Relaxed structures: P4/nmm LaCuOSe(101) on Pnma BaCu2Se2(001)

1 cell of LaCuOSe(101) on 1 of BaCu2Se2(001), with [010] along [010]; the film is strained by +3.3% and −1.3% in the plane and −0.4% along its normal. The learned potential PET-MAD placed the film on the substrate, for up to three pairs of terminations. DFT then relaxed up to 6 Å on each side of the interface, with the rest of the substrate held and the rest of the film rigid, and the same atoms of each slab alone.

The interface (10 Ba, 30 Cu, 10 La, 10 O and 30 Se atoms), relaxed in r2SCAN+rVV10:
90
Lattice="4.1754 0 0 0 9.5107 0 0 0 57.6" pbc="T T F"
Se 3.129 9.407 6.609
Ba 1.041 2.258 6.835
Ba 1.041 7.338 8.105
Se 3.132 4.642 8.191
Cu 3.133 0.481 8.943
Cu 1.044 4.056 9.599
Se 1.045 1.542 9.76
Cu 3.132 5.466 10.545
Se 3.132 7.985 10.5
Cu 1.047 8.923 11.339
Se 1.044 4.961 11.92
Ba 3.131 2.296 12.005
Ba 3.131 7.051 13.568
Se 1.044 0.206 13.652
Cu 1.044 4.232 14.277
Cu 3.131 0.739 15.008
Se 3.131 3.241 15.054
Se 1.044 6.269 15.894
Cu 1.044 8.771 15.94
Cu 3.131 5.279 16.671
Se 3.131 9.305 17.296
Ba 1.044 2.459 17.38
Ba 1.044 7.215 18.943
Se 3.131 4.549 19.028
Cu 3.131 0.523 19.652
Se 1.044 1.514 20.429
Cu 1.044 4.016 20.384
Cu 3.131 5.495 21.316
Se 3.131 7.997 21.27
Cu 1.044 8.987 22.047
Se 1.044 4.961 22.672
Ba 3.131 2.296 22.756
Ba 3.131 7.051 24.319
Se 1.044 0.206 24.404
Cu 1.044 4.232 25.028
Cu 3.131 0.739 25.759
Se 3.131 3.241 25.805
Se 1.044 6.269 26.646
Cu 1.044 8.771 26.691
Cu 3.131 5.279 27.423
Se 3.107 9.274 28.018
Ba 1.031 2.465 28.09
Se 3.201 4.529 29.753
Ba 1.071 7.252 29.761
Cu 2.938 0.677 30.255
Se 0.823 1.426 31.119
Cu 1.074 3.95 31.169
Cu 3.168 5.437 31.926
Cu 1.991 9.205 32.318
Se 3.79 7.633 32.657
Se 1.85 4.169 33.504
O 1.938 0.713 34.076
Cu 4.063 5.445 34.2
La 4.031 1.718 34.339
La 1.913 8.268 35.334
O 4.004 9.392 35.793
Cu 1.863 4.704 35.953
Se 3.943 5.997 36.527
Se 1.904 2.499 37.025
Cu 4.001 3.765 37.671
O 1.903 8.601 37.667
La 3.993 0.174 38.15
La 1.897 6.642 38.981
Cu 1.897 2.985 39.496
O 3.984 7.717 39.486
Se 3.984 4.291 40.103
Se 1.894 0.824 40.713
Cu 3.983 2.129 41.32
O 1.896 6.91 41.327
La 3.984 7.988 41.832
La 1.897 4.969 42.636
O 3.984 6.044 43.14
Cu 1.897 1.311 43.151
Se 3.984 2.618 43.758
Se 1.894 8.661 44.368
Cu 3.983 0.456 44.975
O 1.896 5.236 44.982
La 3.984 6.315 45.487
La 1.896 3.272 46.263
O 3.983 4.324 46.793
Cu 1.895 9.13 46.825
Se 3.984 0.96 47.402
Se 1.898 6.905 47.931
Cu 3.983 8.32 48.574
O 1.893 3.567 48.664
La 3.98 4.59 49.111
La 1.886 1.628 49.977
Cu 1.894 7.932 50.114
O 3.982 2.668 50.372
Se 3.981 8.647 51.03

The slab of Pnma BaCu2Se2(001) alone (10 Ba, 20 Cu and 20 Se atoms), relaxed in r2SCAN+rVV10:
50
Lattice="4.1754 0 0 0 9.5107 0 0 0 40.32" pbc="T T F"
Se 3.129 9.407 7.183
Ba 1.041 2.258 7.409
Ba 1.041 7.338 8.679
Se 3.132 4.642 8.765
Cu 3.133 0.481 9.517
Cu 1.044 4.056 10.173
Se 1.045 1.542 10.334
Cu 3.132 5.466 11.119
Se 3.132 7.985 11.074
Cu 1.047 8.923 11.913
Se 1.044 4.961 12.494
Ba 3.131 2.296 12.579
Ba 3.131 7.051 14.142
Se 1.044 0.206 14.226
Cu 1.044 4.232 14.851
Cu 3.131 0.739 15.582
Se 3.131 3.241 15.628
Se 1.044 6.269 16.468
Cu 1.044 8.771 16.514
Cu 3.131 5.279 17.245
Se 3.131 9.305 17.87
Ba 1.044 2.459 17.954
Ba 1.044 7.215 19.517
Se 3.131 4.549 19.602
Cu 3.131 0.523 20.227
Se 1.044 1.514 21.003
Cu 1.044 4.016 20.958
Se 3.131 7.997 21.844
Cu 3.131 5.495 21.89
Cu 1.044 8.987 22.621
Se 1.044 4.961 23.246
Ba 3.131 2.296 23.33
Ba 3.131 7.051 24.893
Se 1.044 0.206 24.978
Cu 1.044 4.232 25.602
Cu 3.131 0.739 26.334
Se 3.131 3.241 26.379
Se 1.044 6.269 27.22
Cu 1.044 8.771 27.266
Cu 3.131 5.279 27.997
Se 3.142 9.332 28.639
Ba 1.041 2.368 28.689
Ba 1.126 7.328 30.246
Se 3.132 4.5 30.308
Cu 3.025 0.687 31.141
Cu 1.068 3.966 31.474
Se 0.927 1.587 31.85
Cu 3.306 5.724 32.222
Cu 1.496 9.01 32.823
Se 3.506 7.835 33.008

The strained slab of P4/nmm LaCuOSe(101) alone (10 Cu, 10 La, 10 O and 10 Se atoms), relaxed in r2SCAN+rVV10:
40
Lattice="4.1754 0 0 0 9.5107 0 0 0 30.72" pbc="T T F"
Se 1.91 4.342 6.57
O 1.91 0.779 7.176
La 3.998 1.828 7.547
Cu 3.998 5.003 7.534
La 1.911 8.393 8.487
O 3.998 9.428 8.915
Cu 1.911 4.588 9.001
Se 3.998 6.112 9.659
Se 1.91 2.503 10.211
Cu 3.999 3.879 10.736
O 1.911 8.671 10.792
La 3.998 0.221 11.317
La 1.911 6.671 12.106
Cu 1.911 3.013 12.621
O 3.998 7.746 12.61
Se 3.998 4.32 13.228
Se 1.908 0.853 13.838
Cu 3.997 2.158 14.445
O 1.911 6.939 14.452
La 3.998 8.017 14.957
La 1.911 4.997 15.761
Cu 1.911 1.34 16.276
O 3.998 6.073 16.265
Se 3.998 2.646 16.883
Se 1.908 8.69 17.493
Cu 3.997 0.484 18.1
O 1.911 5.265 18.107
La 3.998 6.343 18.612
La 1.911 3.3 19.388
O 3.998 4.352 19.918
Cu 1.909 9.159 19.95
Se 3.998 0.988 20.527
Se 1.912 6.934 21.055
Cu 3.998 8.348 21.699
O 1.907 3.595 21.789
La 3.995 4.619 22.236
La 1.9 1.657 23.102
Cu 1.908 7.961 23.238
O 3.996 2.697 23.497
Se 3.996 8.675 24.155

The interface (10 Ba, 30 Cu, 10 La, 10 O and 30 Se atoms), relaxed in r2SCAN+rVV10:
90
Lattice="4.1754 0 0 0 9.5107 0 0 0 57.6" pbc="T T F"
Se 3.129 9.407 6.702
Ba 1.041 2.258 6.928
Ba 1.041 7.338 8.198
Se 3.132 4.642 8.284
Cu 3.133 0.481 9.036
Cu 1.044 4.056 9.692
Se 1.045 1.542 9.853
Cu 3.132 5.466 10.638
Se 3.132 7.985 10.592
Cu 1.047 8.923 11.431
Se 1.044 4.961 12.013
Ba 3.131 2.296 12.097
Se 1.044 0.206 13.745
Ba 3.131 7.051 13.66
Cu 1.044 4.232 14.37
Cu 3.131 0.739 15.101
Se 3.131 3.241 15.146
Se 1.044 6.269 15.987
Cu 1.044 8.771 16.033
Cu 3.131 5.279 16.764
Se 3.131 9.305 17.389
Ba 1.044 2.459 17.473
Ba 1.044 7.215 19.036
Se 3.131 4.549 19.121
Cu 3.131 0.523 19.745
Se 1.044 1.514 20.522
Cu 1.044 4.016 20.477
Cu 3.131 5.495 21.409
Se 3.131 7.997 21.363
Cu 1.044 8.987 22.14
Ba 3.131 2.296 22.849
Se 1.044 4.961 22.764
Ba 3.131 7.051 24.412
Se 1.044 0.206 24.497
Cu 1.044 4.232 25.121
Cu 3.131 0.739 25.852
Se 3.131 3.241 25.898
Se 1.044 6.269 26.739
Cu 1.044 8.771 26.784
Cu 3.131 5.279 27.516
Se 3.136 9.287 28.106
Ba 1.04 2.475 28.217
Ba 1.062 7.214 29.771
Se 3.1 4.538 29.916
Cu 3.142 0.469 30.453
Se 1.055 1.48 31.171
Cu 1.131 3.929 31.405
Cu 3.373 5.434 32.122
Se 3.127 7.871 32.114
Cu 1.04 8.388 33.105
La 3.106 1.354 33.605
Se 0.398 4.25 33.887
O 1 0.493 34.274
Cu 2.329 5.486 34.406
Se 3.026 7.449 35.581
O 3.07 1.486 35.986
Cu 0.927 6.468 36.301
La 0.991 0.327 36.55
La 3.082 3.401 37.333
O 0.989 2.361 37.805
Cu 3.056 7.045 37.989
Se 0.981 5.663 38.566
Se 3.074 9.222 39.082
O 3.076 3.136 39.696
Cu 0.988 7.916 39.689
La 0.989 2.057 40.201
La 3.078 5.077 41.005
O 0.989 4.002 41.51
Cu 3.077 8.734 41.52
Se 0.989 7.428 42.127
Se 3.074 1.384 42.737
Cu 0.988 0.079 43.344
O 3.076 4.809 43.351
La 0.989 3.731 43.856
La 3.078 6.75 44.66
Cu 3.077 0.897 45.175
O 0.989 5.675 45.165
Se 0.989 9.101 45.782
Se 3.076 3.048 46.402
O 3.075 6.495 47.005
Cu 0.99 1.734 47.08
La 0.989 5.392 47.452
La 3.074 8.505 48.335
Cu 3.078 2.442 48.808
O 0.988 7.351 48.78
Se 0.987 1.159 49.492
Cu 0.993 3.464 50.08
Se 3.079 4.657 50.238
O 3.075 7.954 50.673
La 0.986 7.066 50.942

The strained slab of P4/nmm LaCuOSe(101) alone (10 Cu, 10 La, 10 O and 10 Se atoms), relaxed in r2SCAN+rVV10:
40
Lattice="4.1754 0 0 0 9.5107 0 0 0 30.24" pbc="T T F"
La 3.049 1.784 6.572
O 0.961 0.884 6.823
Se 0.964 4.181 7.318
Cu 3.052 5.361 7.495
Se 3.049 7.655 8.069
O 3.049 1.47 8.735
Cu 0.962 6.37 8.769
La 0.961 0.321 9.187
La 3.047 3.437 10.082
O 0.96 2.32 10.531
Cu 3.053 7.086 10.465
Se 0.962 5.761 11.172
Se 3.045 9.23 11.77
O 3.047 3.144 12.383
Cu 0.958 7.924 12.377
La 0.959 2.065 12.889
La 3.048 5.085 13.693
O 0.959 4.01 14.197
Cu 3.047 8.742 14.207
Se 0.959 7.436 14.815
Se 3.045 1.393 15.425
Cu 0.958 0.087 16.032
O 3.047 4.817 16.038
La 0.959 3.739 16.544
La 3.048 6.758 17.347
Cu 3.047 0.905 17.862
O 0.959 5.683 17.852
Se 0.959 9.109 18.47
Se 3.047 3.056 19.089
O 3.046 6.503 19.692
Cu 0.96 1.743 19.768
La 0.959 5.4 20.14
La 3.045 8.514 21.023
Cu 3.048 2.45 21.496
O 0.958 7.359 21.467
Se 0.957 1.167 22.18
Cu 0.963 3.472 22.767
Se 3.05 4.665 22.925
O 3.045 7.962 23.361
La 0.956 7.074 23.629

The interface (10 Ba, 30 Cu, 10 La, 10 O and 30 Se atoms), relaxed in r2SCAN+rVV10:
90
Lattice="4.1754 0 0 0 9.5107 0 0 0 57.6" pbc="T T F"
Se 1.049 6.055 6.533
Cu 1.041 8.428 7.026
Cu 3.136 5.602 7.499
Se 3.13 9.509 7.782
Ba 1.042 2.58 8.034
Se 3.135 4.534 9.726
Ba 1.044 7.178 9.707
Cu 3.132 0.508 10.173
Se 1.044 1.477 11.05
Cu 1.046 3.968 11.06
Se 3.131 7.997 11.928
Cu 3.131 5.495 11.973
Cu 1.044 8.987 12.705
Se 1.044 4.961 13.329
Ba 3.131 2.296 13.414
Ba 3.131 7.051 14.977
Se 1.044 0.206 15.062
Cu 1.044 4.232 15.686
Cu 3.131 0.739 16.417
Se 3.131 3.241 16.463
Se 1.044 6.269 17.304
Cu 1.044 8.771 17.349
Cu 3.131 5.279 18.081
Se 3.131 9.305 18.705
Ba 1.044 2.459 18.79
Se 3.131 4.549 20.437
Ba 1.044 7.215 20.353
Cu 3.131 0.523 21.062
Se 1.044 1.514 21.839
Cu 1.044 4.016 21.793
Cu 3.131 5.495 22.725
Se 3.131 7.997 22.679
Cu 1.044 8.987 23.456
Se 1.044 4.961 24.081
Ba 3.131 2.296 24.166
Ba 3.131 7.051 25.729
Se 1.044 0.206 25.813
Cu 1.044 4.232 26.438
Cu 3.131 0.739 27.169
Se 3.131 3.241 27.215
Se 1.018 6.265 28.035
Cu 1.07 8.777 28.078
Cu 3.105 5.251 28.851
Ba 1.054 2.458 29.537
Se 3.209 9.34 29.483
Ba 1.205 7.271 31.002
Se 2.981 4.602 31.195
Cu 3.357 0.499 31.969
Cu 0.86 3.957 32.362
Se 1.287 1.489 32.626
Se 3.663 7.872 33.536
O 0.183 4.436 34.203
Cu 1.616 9.066 34.159
La 2.251 5.402 34.666
La 0.103 2.37 35.359
O 2.206 3.409 35.881
Cu 4.171 8.212 35.972
Se 2.083 0.018 36.543
Se 0.117 6.041 37.142
O 0.095 2.608 37.743
Cu 2.219 7.366 37.731
La 2.189 3.666 38.248
La 0.093 0.637 39.054
O 2.18 1.712 39.559
Cu 0.092 6.49 39.569
Se 2.18 7.797 40.176
Se 0.09 4.329 40.787
O 0.092 0.904 41.4
Cu 2.179 5.635 41.394
La 2.18 1.983 41.906
La 0.093 8.474 42.709
O 2.18 0.039 43.214
Cu 0.092 4.816 43.224
Se 2.18 6.123 43.831
Se 0.09 2.656 44.442
Cu 2.179 3.961 45.048
O 0.092 8.742 45.055
La 2.18 0.31 45.561
La 0.092 6.777 46.337
Cu 0.09 3.125 46.899
O 2.179 7.829 46.866
Se 2.18 4.465 47.475
Se 0.093 0.9 48.004
Cu 2.179 2.314 48.648
O 0.089 7.072 48.738
La 2.176 8.095 49.185
La 0.082 5.134 50.05
Cu 0.089 1.927 50.187
O 2.177 6.173 50.446
Se 2.177 2.641 51.103

The slab of Pnma BaCu2Se2(001) alone (10 Ba, 20 Cu and 20 Se atoms), relaxed in r2SCAN+rVV10:
50
Lattice="4.1754 0 0 0 9.5107 0 0 0 40.32" pbc="T T F"
Se 1.049 6.055 7.129
Cu 1.041 8.428 7.622
Cu 3.136 5.602 8.095
Se 3.13 9.509 8.379
Ba 1.042 2.58 8.63
Se 3.135 4.534 10.322
Ba 1.044 7.178 10.303
Cu 3.132 0.508 10.769
Se 1.044 1.477 11.646
Cu 1.046 3.968 11.656
Se 3.131 7.997 12.524
Cu 3.131 5.495 12.569
Cu 1.044 8.987 13.301
Se 1.044 4.961 13.925
Ba 3.131 2.296 14.01
Ba 3.131 7.051 15.573
Se 1.044 0.206 15.658
Cu 1.044 4.232 16.282
Cu 3.131 0.739 17.013
Se 3.131 3.241 17.059
Se 1.044 6.269 17.9
Cu 1.044 8.771 17.945
Cu 3.131 5.279 18.677
Se 3.131 9.305 19.301
Ba 1.044 2.459 19.386
Ba 1.044 7.215 20.949
Se 3.131 4.549 21.033
Cu 3.131 0.523 21.658
Se 1.044 1.514 22.435
Cu 1.044 4.016 22.389
Cu 3.131 5.495 23.321
Se 3.131 7.997 23.276
Cu 1.044 8.987 24.052
Se 1.044 4.961 24.677
Ba 3.131 2.296 24.762
Ba 3.131 7.051 26.325
Se 1.044 0.206 26.409
Cu 1.044 4.232 27.034
Cu 3.131 0.739 27.765
Se 3.131 3.241 27.811
Se 1.043 6.231 28.711
Cu 1.04 8.727 28.676
Cu 3.131 5.303 29.604
Ba 1.044 2.414 30.047
Se 3.129 9.284 30.006
Ba 1.041 7.35 31.732
Se 3.127 4.756 31.98
Cu 3.133 0.841 32.276
Cu 1.036 3.691 32.71
Se 1.045 1.309 33.198
